Relaxed structures from a DFT study of Ti at the (10-12)[1-210] symmetric tilt grain boundary in hcp Ru

They can include metastable forms and reference structures, such as a clean host or a free molecule. Learned potentials proposed many of the starting structures, and made any amorphous part.

A bicrystal and its third vector (Ru127Ti), relaxed in r2SCAN:
128
Lattice="5.4082 6.3328 0 -5.4082 6.3328 0 0 0 25.4032" pbc="T T T"
Ru 0.001 1.256 0
Ru -2.703 3.847 0
Ru 0.001 3.847 0
Ru 2.705 3.848 0
Ru -2.703 7.592 0
Ru 0.001 7.589 0
Ru 2.705 7.59 0
Ru 0.002 10.18 0
Ru -4.054 5.697 1.309
Ru -1.351 5.697 1.309
Ru 1.353 5.696 1.309
Ru 4.057 5.696 1.309
Ru -1.351 2.963 1.951
Ru 1.354 2.963 1.952
Ru -1.352 9.296 1.952
Ru 1.354 9.296 1.951
Ru 0.001 0.969 2.921
Ru -2.703 7.3 2.924
Ru 0.001 7.302 2.921
Ru 2.706 7.301 2.92
Ru -2.703 4.724 3.442
Ru 0.001 4.723 3.443
Ru 2.705 4.722 3.442
Ru 0.002 11.055 3.443
Ru -1.352 2.734 4.53
Ru 1.352 2.732 4.533
Ru -1.351 9.065 4.533
Ru 1.353 9.067 4.53
Ru -4.054 6.475 5.024
Ru -1.352 6.475 5.024
Ru 1.353 6.474 5.023
Ru 4.057 6.474 5.023
Ru -2.703 4.456 6.08
Ru 0 4.463 6.074
Ru 2.705 4.462 6.074
Ru 0.002 10.795 6.074
Ru 0 1.861 6.624
Ru -2.703 8.196 6.623
Ru 0.002 8.194 6.624
Ru 2.705 8.195 6.624
Ru -4.054 6.184 7.672
Ru -1.352 6.184 7.671
Ru 1.348 6.188 7.66
Ru 4.062 6.188 7.661
Ru -1.351 3.59 8.165
Ru 1.356 3.592 8.161
Ru -1.353 9.925 8.161
Ru 1.355 9.923 8.165
Ru 0.003 1.598 9.246
Ru -0.001 7.93 9.245
Ru -2.703 7.93 9.256
Ru 2.705 7.922 9.26
Ru -2.703 5.35 9.783
Ru 0.007 5.356 9.78
Ru 2.705 5.356 9.761
Ru -0.005 11.689 9.781
Ru 1.347 3.357 10.741
Ru -1.346 9.69 10.741
Ru -1.35 3.368 10.751
Ru 1.351 9.701 10.751
Ru 1.344 7.005 11.348
Ru 4.067 7.005 11.348
Ru -4.06 6.952 11.389
Ru -1.345 6.952 11.389
Ru 0.012 2.478 12.702
Ti 2.705 5.039 12.701
Ru -2.703 5.062 12.701
Ru 0.025 5.058 12.699
Ru -2.703 8.81 12.703
Ru -0.01 8.811 12.702
Ru 2.705 8.804 12.702
Ru -0.023 11.39 12.698
Ru -4.062 6.949 14.013
Ru -1.345 6.95 14.014
Ru 1.343 7.003 14.053
Ru 4.067 7.004 14.053
Ru -1.349 3.371 14.651
Ru 1.348 3.359 14.663
Ru -1.344 9.691 14.663
Ru 1.352 9.704 14.651
Ru -2.703 5.351 15.623
Ru 0.007 5.358 15.626
Ru 2.705 5.356 15.644
Ru -0.005 11.69 15.626
Ru -2.703 7.932 16.145
Ru 2.705 7.923 16.141
Ru 0.003 1.599 16.156
Ru 0 7.932 16.156
Ru -1.352 3.591 17.238
Ru 1.355 3.593 17.243
Ru -1.353 9.925 17.243
Ru 1.354 9.924 17.238
Ru -4.054 6.186 17.732
Ru -1.352 6.186 17.732
Ru 1.349 6.19 17.743
Ru 4.062 6.19 17.743
Ru 0.001 1.861 18.78
Ru -2.703 8.196 18.781
Ru 0.002 8.194 18.78
Ru 2.705 8.195 18.78
Ru -2.703 4.457 19.322
Ru 0 4.463 19.328
Ru 2.705 4.463 19.328
Ru 0.002 10.796 19.328
Ru -4.053 6.474 20.378
Ru -1.352 6.474 20.378
Ru 1.353 6.473 20.38
Ru 4.057 6.473 20.38
Ru -1.351 2.734 20.873
Ru 1.353 2.732 20.869
Ru -1.35 9.065 20.87
Ru 1.355 9.067 20.873
Ru -2.703 4.724 21.962
Ru 0.001 4.723 21.961
Ru 2.705 4.722 21.962
Ru 0.002 11.055 21.961
Ru 0.002 0.969 22.48
Ru -2.703 7.3 22.478
Ru 0.001 7.302 22.48
Ru 2.705 7.301 22.481
Ru -1.351 2.963 23.452
Ru 1.354 2.963 23.451
Ru -1.352 9.296 23.451
Ru 1.354 9.296 23.452
Ru -4.054 5.697 24.094
Ru -1.351 5.697 24.094
Ru 1.353 5.696 24.094
Ru 4.057 5.696 24.094

A bicrystal and its third vector (Ru63Ti), relaxed in r2SCAN:
64
Lattice="5.4082 0 0 2.7041 6.3328 -0.0001 0 -0.0004 25.4256" pbc="T T T"
Ru 2.705 1.262 -0.001
Ru 5.409 1.267 0
Ru 2.705 3.85 0.001
Ru 5.409 3.852 0
Ru 4.057 5.702 1.308
Ru 6.762 5.702 1.308
Ru 1.352 2.969 1.952
Ru 4.058 2.969 1.952
Ru 2.705 0.972 2.922
Ru 5.409 0.971 2.925
Ru 2.705 4.728 3.443
Ru 5.409 4.728 3.447
Ru 1.352 2.737 4.533
Ru 4.058 2.737 4.533
Ru 1.352 0.148 5.024
Ru 4.058 0.148 5.024
Ru 2.705 4.458 6.079
Ru 5.409 4.471 6.075
Ru 2.705 1.866 6.626
Ru 5.409 1.867 6.636
Ru 4.053 6.192 7.664
Ru 6.765 6.192 7.664
Ru 4.055 3.597 8.166
Ru 6.764 3.596 8.167
Ru 5.409 1.601 9.244
Ru 2.705 1.587 9.264
Ru 2.705 5.358 9.79
Ru 5.409 5.363 9.768
Ru 4.046 3.369 10.754
Ru 6.772 3.369 10.754
Ru 1.339 0.666 11.354
Ru 4.071 0.666 11.354
Ru 2.705 2.449 12.713
Ru 5.409 2.507 12.713
Ru 2.705 5.012 12.714
Ti 5.41 5.069 12.713
Ru 1.339 0.666 14.072
Ru 4.071 0.666 14.072
Ru 4.046 3.369 14.673
Ru 6.772 3.37 14.672
Ru 2.705 5.358 15.636
Ru 5.409 5.363 15.659
Ru 2.705 1.587 16.162
Ru 5.409 1.601 16.182
Ru 4.055 3.597 17.26
Ru 6.764 3.597 17.259
Ru 4.053 6.192 17.762
Ru 6.765 6.193 17.762
Ru 2.705 1.866 18.801
Ru 5.409 1.868 18.79
Ru 2.705 4.458 19.347
Ru 5.409 4.472 19.351
Ru 1.352 0.149 20.403
Ru 4.058 0.148 20.403
Ru 1.352 2.737 20.893
Ru 4.058 2.738 20.894
Ru 2.705 4.729 21.983
Ru 5.409 4.728 21.978
Ru 2.705 0.973 22.506
Ru 5.409 0.971 22.502
Ru 1.352 2.97 23.474
Ru 4.058 2.969 23.474
Ru 4.057 5.701 24.118
Ru 6.761 5.701 24.118

A bicrystal and its third vector (Ru31Ti), relaxed in r2SCAN:
32
Lattice="2.7041 0 0 0 6.3328 -0.0001 0.0001 -0.0005 25.4925" pbc="T T T"
Ru 0 1.263 0.001
Ru 0 3.848 0.001
Ru 1.352 5.703 1.308
Ru 1.352 2.97 1.953
Ru 0 0.97 2.924
Ru 0 4.727 3.448
Ru 1.352 2.737 4.533
Ru 1.352 0.149 5.022
Ru 0 4.463 6.078
Ru 0 1.864 6.639
Ru 1.352 6.195 7.666
Ru 1.352 3.598 8.163
Ru 0 1.586 9.263
Ru 0 5.357 9.788
Ru 1.352 3.361 10.754
Ru 1.352 0.683 11.358
Ru 0 2.505 12.747
Ti 0 5.066 12.746
Ru 1.352 0.683 14.136
Ru 1.352 3.362 14.741
Ru 0 5.358 15.706
Ru 0 1.586 16.231
Ru 1.352 3.598 17.332
Ru 1.352 6.196 17.829
Ru 0 1.865 18.855
Ru 0 4.464 19.416
Ru 1.352 0.151 20.474
Ru 1.352 2.738 20.961
Ru 0 4.727 22.046
Ru 0 0.97 22.571
Ru 1.352 2.97 23.542
Ru 1.352 5.702 24.186
